Computed properties of Ca3HfCAs2 (P-6m2)

This crystal was modelled from Ca3TiCAs2 (P-6m2; itself a randomly generated crystal) by replacing Ti by Hf.

How was it computed?
We optimised the atoms and lattice with plane-wave PBE in Quantum ESPRESSO, keeping the symmetry. For comparison we relaxed it with the machine-learned potential MACE-MPA-0 and r2SCAN (our DFT code).

Computing times, on virtual CPUs of a shared Intel Xeon (Granite Rapids) server
Method | k-points | One run
PBE (Quantum ESPRESSO) | 12×12×3 | 2.6 min on 8 CPUs
r2SCAN (our DFT code) | 12×12×3 | not given
MACE-MPA-0 | n/a | under 1 s on 1 CPU
One run is the wall time to compute the 7-atom cell from scratch, at fixed geometry with those k-points, plus any analysis of its bands, orbitals and charges, which differs between methods.

The cell's proportions changed by 26% as it relaxed. A machine-learned potential finds that this structure, once disturbed, distorts and gains at least 149 meV per atom. The density of states is a broadened average over interpolated bands, and can be 20% or more from the value at the Fermi level itself. The orbitals' densities at the program's own Fermi level add up to more than the PBE density of states. Two such values in three are over 10% too low, and some by half. The formation energy's elemental references include diamond-cubic C.

Where are the atoms?
Hexagonal, P-6m2 (No. 187), with a = 4.178 Å, c = 11.262 Å
C 1e (2/3, 1/3, 0)
Ca 2i (2/3, 1/3, 0.2272), 1d (1/3, 2/3, 1/2)
Hf 1a (0, 0, 0)
As 2g (0, 0, 0.3440)

What does the calculation predict?
Band gap (eV): PBE gives 0.00, r2SCAN gives 0.15
Formation energy (eV/atom): PBE gives −0.497, MACE-MPA-0 gives −0.440, r2SCAN gives −0.651
Volume per atom (Å³): PBE gives 24.32, MACE-MPA-0 gives 25.13, r2SCAN gives 24.15
Density of states at E_F (states/eV per atom): PBE gives 0.33

It has no band gap in PBE, and the states at the Fermi level are mainly As p, Ca d and Hf d.

What is known of its stability?
At 0 K, MACE-MPA-0 finds it unstable against strain.